Relaxed structures from a DFT study of Mo(NH3)Br2 adsorbed on Mo/N-terminated β-Mo2N(001)

They can include metastable forms and reference structures, such as a clean host or a free molecule. Learned potentials proposed many of the starting structures, and made any amorphous part.

A slab (Br2H3Mo73N37), relaxed in rev-vdW-DF2 with the first 72 atoms held:
115
Lattice="12.0037 0 0 -3.0009 9.0027 0 0 0 27.5" pbc="T T F"
Mo 1.511 1.5 6
Mo 7.512 1.5 6
Mo -1.49 4.501 6
Mo 4.511 4.501 6
Mo 1.51 7.502 6
Mo 7.512 7.502 6
N 0.01 0 6.094
N 6.012 0 6.094
N 3.011 3.001 6.094
N 9.013 3.001 6.094
N 0.01 6.002 6.094
N 6.012 6.002 6.094
Mo 4.511 1.5 6.189
Mo 10.513 1.5 6.189
Mo 1.511 4.501 6.189
Mo 7.512 4.501 6.189
Mo -1.49 7.502 6.189
Mo 4.511 7.502 6.189
Mo 3.011 0 7.997
Mo 9.013 0 7.997
Mo 0.01 3.001 7.997
Mo 6.012 3.001 7.997
Mo 3.011 6.002 7.997
Mo 9.013 6.002 7.997
N 1.511 1.5 8.091
N 7.512 1.5 8.091
N -1.49 4.501 8.091
N 4.511 4.501 8.091
N 1.51 7.502 8.091
N 7.512 7.502 8.091
Mo 0.01 0 8.185
Mo 6.012 0 8.185
Mo 3.011 3.001 8.185
Mo 9.013 3.001 8.185
Mo 0.01 6.002 8.185
Mo 6.012 6.002 8.185
Mo 4.511 1.5 9.993
Mo 10.513 1.5 9.993
Mo 1.511 4.501 9.993
Mo 7.512 4.501 9.993
Mo -1.49 7.502 9.993
Mo 4.511 7.502 9.993
N 3.011 0 10.088
N 9.013 0 10.088
N 0.01 3.001 10.088
N 6.012 3.001 10.088
N 3.011 6.002 10.088
N 9.013 6.002 10.088
Mo 1.511 1.5 10.182
Mo 7.512 1.5 10.182
Mo -1.49 4.501 10.182
Mo 4.511 4.501 10.182
Mo 1.51 7.502 10.182
Mo 7.512 7.502 10.182
Mo 0.01 0 11.99
Mo 6.012 0 11.99
Mo 3.011 3.001 11.99
Mo 9.013 3.001 11.99
Mo 0.01 6.002 11.99
Mo 6.012 6.002 11.99
N 4.511 1.5 12.084
N 10.513 1.5 12.084
N 1.511 4.501 12.084
N 7.512 4.501 12.084
N -1.49 7.502 12.084
N 4.511 7.502 12.084
Mo 3.011 0 12.178
Mo 9.013 0 12.178
Mo 0.01 3.001 12.178
Mo 6.012 3.001 12.178
Mo 3.011 6.002 12.178
Mo 9.013 6.002 12.178
N 3.016 3.003 14.043
N 0.027 5.981 14.047
N 5.993 6.015 14.04
N 6.014 0.002 14.051
Mo 1.503 1.49 14.11
Mo 7.512 1.516 14.149
N 9.002 3.01 14.071
Mo 7.521 7.515 14.109
N -2.979 8.993 14.062
Mo 10.527 1.489 14.249
Mo -1.496 4.49 14.151
Mo 1.559 4.541 14.246
Mo 4.505 4.508 14.16
Mo -1.49 7.491 14.247
Mo 1.525 7.488 14.152
Mo 4.462 7.463 14.245
Mo 4.511 1.502 14.254
Mo 7.511 4.511 14.253
Mo 5.965 0.012 16.045
Mo 8.992 0.003 16.026
Mo 0.019 3.01 16.024
Mo 3.045 3.011 16.042
Mo 6.014 3.004 15.987
Mo -0.016 6.047 16.036
Mo 3.01 6.006 15.979
Mo 6.012 5.966 16.036
Mo 9.013 5.989 15.97
Mo 0.023 8.998 15.973
Mo 9.082 2.948 16.089
Mo 11.899 0.108 16.246
N 1.597 1.476 16.216
N 7.524 7.428 16.216
N 7.464 1.521 16.269
N -1.488 4.534 16.279
N 4.506 4.512 16.344
N 1.52 7.483 16.343
Mo 10.763 1.248 17.927
Br 0.301 3.194 18.632
Br 5.81 8.718 18.63
N 11.566 0.439 19.895
H 8.421 8.428 19.925
H 0.567 0.626 19.958
H 11.116 0.846 20.722

A slab (Br2H3Mo73N37), relaxed in rev-vdW-DF2 with the first 72 atoms held:
115
Lattice="12.0037 0 0 -3.0009 9.0027 0 0 0 27.5" pbc="T T F"
Mo 1.511 1.5 6
Mo 7.512 1.5 6
Mo -1.49 4.501 6
Mo 4.511 4.501 6
Mo 1.51 7.502 6
Mo 7.512 7.502 6
N 0.01 0 6.094
N 6.012 0 6.094
N 3.011 3.001 6.094
N 9.013 3.001 6.094
N 0.01 6.002 6.094
N 6.012 6.002 6.094
Mo 4.511 1.5 6.189
Mo 10.513 1.5 6.189
Mo 1.511 4.501 6.189
Mo 7.512 4.501 6.189
Mo -1.49 7.502 6.189
Mo 4.511 7.502 6.189
Mo 3.011 0 7.997
Mo 9.013 0 7.997
Mo 0.01 3.001 7.997
Mo 6.012 3.001 7.997
Mo 3.011 6.002 7.997
Mo 9.013 6.002 7.997
N 1.511 1.5 8.091
N 7.512 1.5 8.091
N -1.49 4.501 8.091
N 4.511 4.501 8.091
N 1.51 7.502 8.091
N 7.512 7.502 8.091
Mo 0.01 0 8.185
Mo 6.012 0 8.185
Mo 3.011 3.001 8.185
Mo 9.013 3.001 8.185
Mo 0.01 6.002 8.185
Mo 6.012 6.002 8.185
Mo 4.511 1.5 9.993
Mo 10.513 1.5 9.993
Mo 1.511 4.501 9.993
Mo 7.512 4.501 9.993
Mo -1.49 7.502 9.993
Mo 4.511 7.502 9.993
N 3.011 0 10.088
N 9.013 0 10.088
N 0.01 3.001 10.088
N 6.012 3.001 10.088
N 3.011 6.002 10.088
N 9.013 6.002 10.088
Mo 1.511 1.5 10.182
Mo 7.512 1.5 10.182
Mo -1.49 4.501 10.182
Mo 4.511 4.501 10.182
Mo 1.51 7.502 10.182
Mo 7.512 7.502 10.182
Mo 0.01 0 11.99
Mo 6.012 0 11.99
Mo 3.011 3.001 11.99
Mo 9.013 3.001 11.99
Mo 0.01 6.002 11.99
Mo 6.012 6.002 11.99
N 4.511 1.5 12.084
N 10.513 1.5 12.084
N 1.511 4.501 12.084
N 7.512 4.501 12.084
N -1.49 7.502 12.084
N 4.511 7.502 12.084
Mo 3.011 0 12.178
Mo 9.013 0 12.178
Mo 0.01 3.001 12.178
Mo 6.012 3.001 12.178
Mo 3.011 6.002 12.178
Mo 9.013 6.002 12.178
N 11.993 0.011 14.044
Mo 1.542 1.471 14.038
N 3.008 2.991 14.043
N 9.01 3.001 14.05
Mo 10.483 4.535 14.029
N 0.003 6.002 14.046
N 6.006 5.998 14.071
N 3.021 8.986 14.066
Mo 10.433 1.433 14.229
Mo 7.53 1.491 14.173
Mo 1.558 4.547 14.24
Mo 4.477 4.493 14.176
Mo 1.511 7.457 14.176
Mo 7.49 7.521 14.171
Mo 4.508 1.471 14.252
Mo 7.527 4.519 14.267
Mo -1.49 7.531 14.251
Mo 4.533 7.517 14.265
Mo 3.009 0.019 15.96
Mo 9.021 0.018 15.995
Mo 6.033 3.009 15.968
Mo 9.021 6.005 15.964
Mo 8.983 8.97 16.039
Mo 6.013 0.025 16.053
N 1.514 1.447 16.148
Mo 8.967 2.975 16.052
Mo 3.033 3.081 16.106
N 10.454 4.518 16.131
Mo 2.959 5.94 16.052
Mo 0.097 6.034 16.108
Mo 6.045 6.007 16.064
Mo 0.098 3.097 16.247
N 4.576 4.523 16.313
N 1.549 7.555 16.326
N 7.505 1.488 16.37
N 7.494 7.512 16.363
Mo 1.122 4.12 17.974
Br 3.107 2.604 18.699
Br -0.4 6.104 18.696
N 0.196 3.203 19.829
H -0.82 3.321 19.79
H 0.402 2.2 19.859
H 0.528 3.62 20.705

A slab (Br2H3Mo73N37), relaxed in rev-vdW-DF2 with the first 72 atoms held:
115
Lattice="12.0037 0 0 -3.0009 9.0027 0 0 0 27.5" pbc="T T F"
Mo 1.511 1.5 6
Mo 7.512 1.5 6
Mo -1.49 4.501 6
Mo 4.511 4.501 6
Mo 1.51 7.502 6
Mo 7.512 7.502 6
N 0.01 0 6.094
N 6.012 0 6.094
N 3.011 3.001 6.094
N 9.013 3.001 6.094
N 0.01 6.002 6.094
N 6.012 6.002 6.094
Mo 4.511 1.5 6.189
Mo 10.513 1.5 6.189
Mo 1.511 4.501 6.189
Mo 7.512 4.501 6.189
Mo -1.49 7.502 6.189
Mo 4.511 7.502 6.189
Mo 3.011 0 7.997
Mo 9.013 0 7.997
Mo 0.01 3.001 7.997
Mo 6.012 3.001 7.997
Mo 3.011 6.002 7.997
Mo 9.013 6.002 7.997
N 1.511 1.5 8.091
N 7.512 1.5 8.091
N -1.49 4.501 8.091
N 4.511 4.501 8.091
N 1.51 7.502 8.091
N 7.512 7.502 8.091
Mo 0.01 0 8.185
Mo 6.012 0 8.185
Mo 3.011 3.001 8.185
Mo 9.013 3.001 8.185
Mo 0.01 6.002 8.185
Mo 6.012 6.002 8.185
Mo 4.511 1.5 9.993
Mo 10.513 1.5 9.993
Mo 1.511 4.501 9.993
Mo 7.512 4.501 9.993
Mo -1.49 7.502 9.993
Mo 4.511 7.502 9.993
N 3.011 0 10.088
N 9.013 0 10.088
N 0.01 3.001 10.088
N 6.012 3.001 10.088
N 3.011 6.002 10.088
N 9.013 6.002 10.088
Mo 1.511 1.5 10.182
Mo 7.512 1.5 10.182
Mo -1.49 4.501 10.182
Mo 4.511 4.501 10.182
Mo 1.51 7.502 10.182
Mo 7.512 7.502 10.182
Mo 0.01 0 11.99
Mo 6.012 0 11.99
Mo 3.011 3.001 11.99
Mo 9.013 3.001 11.99
Mo 0.01 6.002 11.99
Mo 6.012 6.002 11.99
N 4.511 1.5 12.084
N 10.513 1.5 12.084
N 1.511 4.501 12.084
N 7.512 4.501 12.084
N -1.49 7.502 12.084
N 4.511 7.502 12.084
Mo 3.011 0 12.178
Mo 9.013 0 12.178
Mo 0.01 3.001 12.178
Mo 6.012 3.001 12.178
Mo 3.011 6.002 12.178
Mo 9.013 6.002 12.178
N 2.989 3.023 14.042
N 9.032 2.987 14.044
N 6.006 0.005 14.061
Mo 7.484 1.519 14.071
Mo 4.529 4.516 14.146
N 0.014 6.004 14.064
N 6.011 6 14.061
Mo 7.531 7.462 14.122
N -2.99 8.998 14.052
Mo 1.491 1.515 14.159
Mo 4.503 1.538 14.23
Mo 10.574 1.553 14.235
Mo -1.468 4.484 14.165
Mo 7.53 4.491 14.23
Mo 1.533 7.51 14.157
Mo 1.482 4.471 14.265
Mo -1.492 7.501 14.26
Mo 4.479 7.48 14.264
Mo 0.024 0.019 16.05
Mo 5.975 2.945 15.996
Mo -0.006 2.98 15.994
Mo 3.037 2.956 16.04
Mo 9.029 3.073 16.039
Mo 9.022 5.992 15.983
Mo -0.02 8.99 15.967
Mo 5.976 0.004 16.119
Mo 9.014 0.012 16.067
Mo -0.03 6.005 16.057
Mo 2.973 5.974 16.073
Mo 5.971 6.066 16.112
N 7.574 1.562 16.166
N 4.517 4.466 16.25
N 1.505 1.519 16.332
N 1.432 7.506 16.266
N 7.616 7.478 16.254
N -1.461 4.499 16.361
Mo 4.664 7.637 17.582
Br 5.09 1.534 18.191
Br 2.933 5.94 18.735
N 5.246 8.204 19.679
H 6.255 8.372 19.736
H 7.774 0.081 19.915
H 4.984 7.503 20.379

A slab (Br2H3Mo73N37), relaxed in rev-vdW-DF2 with the first 72 atoms held:
115
Lattice="12.0037 0 0 -3.0009 9.0027 0 0 0 27.5" pbc="T T F"
Mo 1.511 1.5 6
Mo 7.512 1.5 6
Mo -1.49 4.501 6
Mo 4.511 4.501 6
Mo 1.51 7.502 6
Mo 7.512 7.502 6
N 0.01 0 6.094
N 6.012 0 6.094
N 3.011 3.001 6.094
N 9.013 3.001 6.094
N 0.01 6.002 6.094
N 6.012 6.002 6.094
Mo 4.511 1.5 6.189
Mo 10.513 1.5 6.189
Mo 1.511 4.501 6.189
Mo 7.512 4.501 6.189
Mo -1.49 7.502 6.189
Mo 4.511 7.502 6.189
Mo 3.011 0 7.997
Mo 9.013 0 7.997
Mo 0.01 3.001 7.997
Mo 6.012 3.001 7.997
Mo 3.011 6.002 7.997
Mo 9.013 6.002 7.997
N 1.511 1.5 8.091
N 7.512 1.5 8.091
N -1.49 4.501 8.091
N 4.511 4.501 8.091
N 1.51 7.502 8.091
N 7.512 7.502 8.091
Mo 0.01 0 8.185
Mo 6.012 0 8.185
Mo 3.011 3.001 8.185
Mo 9.013 3.001 8.185
Mo 0.01 6.002 8.185
Mo 6.012 6.002 8.185
Mo 4.511 1.5 9.993
Mo 10.513 1.5 9.993
Mo 1.511 4.501 9.993
Mo 7.512 4.501 9.993
Mo -1.49 7.502 9.993
Mo 4.511 7.502 9.993
N 3.011 0 10.088
N 9.013 0 10.088
N 0.01 3.001 10.088
N 6.012 3.001 10.088
N 3.011 6.002 10.088
N 9.013 6.002 10.088
Mo 1.511 1.5 10.182
Mo 7.512 1.5 10.182
Mo -1.49 4.501 10.182
Mo 4.511 4.501 10.182
Mo 1.51 7.502 10.182
Mo 7.512 7.502 10.182
Mo 0.01 0 11.99
Mo 6.012 0 11.99
Mo 3.011 3.001 11.99
Mo 9.013 3.001 11.99
Mo 0.01 6.002 11.99
Mo 6.012 6.002 11.99
N 4.511 1.5 12.084
N 10.513 1.5 12.084
N 1.511 4.501 12.084
N 7.512 4.501 12.084
N -1.49 7.502 12.084
N 4.511 7.502 12.084
Mo 3.011 0 12.178
Mo 9.013 0 12.178
Mo 0.01 3.001 12.178
Mo 6.012 3.001 12.178
Mo 3.011 6.002 12.178
Mo 9.013 6.002 12.178
N 9.002 3 14.043
N 0.011 5.993 14.038
N 6.022 6.016 14.036
N 0.016 0.003 14.062
N 6.004 0.003 14.063
N 3.025 3.012 14.066
Mo -1.417 4.434 14.058
Mo 7.516 7.489 14.132
Mo 1.528 1.488 14.165
Mo 7.473 1.536 14.159
Mo 4.541 4.521 14.167
Mo 7.449 4.466 14.242
Mo 1.5 7.507 14.152
Mo -1.447 7.556 14.239
Mo 4.518 1.522 14.27
Mo 10.522 1.505 14.253
Mo 1.502 4.503 14.272
Mo 4.499 7.49 14.272
Mo 8.946 0.079 15.959
Mo -0.013 2.974 15.996
Mo 5.982 3.011 15.996
Mo 9.007 2.97 16.038
Mo 9.066 5.915 16.014
Mo 3.009 5.993 15.979
Mo -0.046 8.946 16.02
Mo 0.025 0.047 16.097
Mo 6.035 0.017 16.054
Mo 2.974 3.017 16.056
Mo 5.985 5.987 16.111
Mo -0.002 6.069 16.069
N -1.444 4.451 16.249
N 1.527 1.521 16.342
N 4.476 4.487 16.329
N 1.565 7.509 16.279
N 7.36 7.699 16.288
N 7.455 1.571 16.375
Mo 8.549 6.97 17.907
Br -0.827 7.654 18.34
Br 6.158 6.232 18.789
H 10.004 5.003 19.203
N 9.255 5.599 19.577
H 8.478 4.99 19.854
H 9.619 6.055 20.421

A slab (Br2H3Mo73N37), relaxed in rev-vdW-DF2 with the first 72 atoms held:
115
Lattice="12.0037 0 0 -3.0009 9.0027 0 0 0 27.5" pbc="T T F"
Mo 1.511 1.5 6
Mo 7.512 1.5 6
Mo -1.49 4.501 6
Mo 4.511 4.501 6
Mo 1.51 7.502 6
Mo 7.512 7.502 6
N 0.01 0 6.094
N 6.012 0 6.094
N 3.011 3.001 6.094
N 9.013 3.001 6.094
N 0.01 6.002 6.094
N 6.012 6.002 6.094
Mo 4.511 1.5 6.189
Mo 10.513 1.5 6.189
Mo 1.511 4.501 6.189
Mo 7.512 4.501 6.189
Mo -1.49 7.502 6.189
Mo 4.511 7.502 6.189
Mo 3.011 0 7.997
Mo 9.013 0 7.997
Mo 0.01 3.001 7.997
Mo 6.012 3.001 7.997
Mo 3.011 6.002 7.997
Mo 9.013 6.002 7.997
N 1.511 1.5 8.091
N 7.512 1.5 8.091
N -1.49 4.501 8.091
N 4.511 4.501 8.091
N 1.51 7.502 8.091
N 7.512 7.502 8.091
Mo 0.01 0 8.185
Mo 6.012 0 8.185
Mo 3.011 3.001 8.185
Mo 9.013 3.001 8.185
Mo 0.01 6.002 8.185
Mo 6.012 6.002 8.185
Mo 4.511 1.5 9.993
Mo 10.513 1.5 9.993
Mo 1.511 4.501 9.993
Mo 7.512 4.501 9.993
Mo -1.49 7.502 9.993
Mo 4.511 7.502 9.993
N 3.011 0 10.088
N 9.013 0 10.088
N 0.01 3.001 10.088
N 6.012 3.001 10.088
N 3.011 6.002 10.088
N 9.013 6.002 10.088
Mo 1.511 1.5 10.182
Mo 7.512 1.5 10.182
Mo -1.49 4.501 10.182
Mo 4.511 4.501 10.182
Mo 1.51 7.502 10.182
Mo 7.512 7.502 10.182
Mo 0.01 0 11.99
Mo 6.012 0 11.99
Mo 3.011 3.001 11.99
Mo 9.013 3.001 11.99
Mo 0.01 6.002 11.99
Mo 6.012 6.002 11.99
N 4.511 1.5 12.084
N 10.513 1.5 12.084
N 1.511 4.501 12.084
N 7.512 4.501 12.084
N -1.49 7.502 12.084
N 4.511 7.502 12.084
Mo 3.011 0 12.178
Mo 9.013 0 12.178
Mo 0.01 3.001 12.178
Mo 6.012 3.001 12.178
Mo 3.011 6.002 12.178
Mo 9.013 6.002 12.178
N 6.008 6.014 14.043
Mo 7.492 7.521 14.03
N -2.967 8.985 14.038
N 5.998 0.024 14.066
N 3.015 3.008 14.067
N 9.006 3.008 14.073
Mo -1.47 4.473 14.09
N 0.017 6.002 14.053
Mo 1.517 1.489 14.17
Mo 7.51 1.548 14.183
Mo 10.541 1.486 14.206
Mo 4.536 4.524 14.163
Mo 1.495 7.506 14.175
Mo 4.495 7.539 14.24
Mo -1.423 7.577 14.231
Mo 4.498 1.493 14.264
Mo 1.525 4.51 14.254
Mo 7.479 4.491 14.302
Mo 6.024 8.968 15.94
Mo -0.022 2.981 15.989
Mo 0.047 6.037 16.05
Mo 2.985 5.998 15.975
Mo 0.013 8.983 15.998
Mo 0.026 0.112 16.057
Mo 9.011 2.803 16.133
Mo 3.001 3.003 16.057
Mo 6.015 2.993 16.073
Mo 5.951 5.92 16.112
Mo 8.999 6.005 16.097
N 7.526 7.564 16.12
Mo 3.003 8.972 16.055
N -1.406 4.518 16.173
N 7.458 1.408 16.346
N 1.574 1.504 16.333
N 4.442 4.483 16.302
N 1.522 7.512 16.371
Mo 7.796 4.63 17.516
Br 10.619 1.734 18.084
Br 5.945 6.128 18.75
H 9.649 4.081 19.513
N 8.755 4.582 19.562
H 8.94 5.536 19.888
H 8.171 4.12 20.267
